KMg4Bi3 (R-3m)

KMg4Bi3 was modelled from KMg4Sb3 (R-3m; itself a constructed crystal) by replacing Sb by Bi.

Method
Structure relaxed by HSE06 in the program VASP. Also run on that structure: TASK (VASP). Relaxed separately: the machine-learned potential MACE-MPA-0 and MS2 (VASP).

Computing times, on virtual CPUs of a shared Intel Xeon server
Method | k-points | One run
HSE06 (VASP) | 4×4×4 | 9 min on 16 CPUs
r2SCAN (VASP) | 6×6×6 | 4.4 min on 1 CPU
MS2 (VASP) | 6×6×6 | 3.6 min on 2 CPUs
TASK (VASP) | 6×6×6 | 6.1 min on 1 CPU
HSEsol (VASP) | 4×4×4 | 4.7 min on 16 CPUs
MACE-MPA-0 | n/a | under 1 s on 1 CPU
One run is the wall time to compute the 8-atom cell from scratch, at fixed geometry with those k-points, plus any analysis of its bands, orbitals and charges, which differs between methods. Semilocal runs correct the energies, forces and stresses of HSE06 (VASP) for a coarse k-mesh, and a single run's time leaves them out.

Spin-orbit coupling is left out of the properties listed below, though the crystal holds Bi. TASK is a meta-GGA for band gaps, whose exchange depends strongly on the kinetic energy density, with LDA correlation. The HSE06 k-mesh is coarse, which can put its gap about 0.05 eV off.

Structure
data_KMg4Bi3
_symmetry_space_group_name_H-M 'R-3m'
_symmetry_Int_Tables_number 166
_cell_length_a 4.822
_cell_length_b 4.822
_cell_length_c 38.483
_cell_angle_alpha 90
_cell_angle_beta 90
_cell_angle_gamma 120
loop_
_atom_site_label
_atom_site_fract_x
_atom_site_fract_y
_atom_site_fract_z
Mg1 0 0 0.1985
Mg2 0 0 0.415
K1 0 0 0
Bi1 0 0 0.5
Bi2 0 0 0.2715

Stability
At 0 K, MACE-MPA-0 finds no imaginary vibration in a supercell of 32 atoms.

Properties
Band gap (eV): HSE06 gives 0.47, MS2 gives 0.00, TASK gives 1.28
Formation energy (eV/atom): HSE06 gives −0.426, MACE-MPA-0 gives −0.309, MS2 gives −0.294
Volume per atom (Å³): HSE06 gives 32.29, MACE-MPA-0 gives 33.48, MS2 gives 32.15
Bulk modulus (GPa): MACE-MPA-0 gives 20
Harmonic-mean electron mass (m_e): HSE06 gives 0.070, TASK gives 0.145
Harmonic-mean hole mass (m_e): HSE06 gives 0.14, TASK gives 0.29

In HSE06 the valence edge is mainly Bi p; the conduction edge is mainly Bi s and Mg s.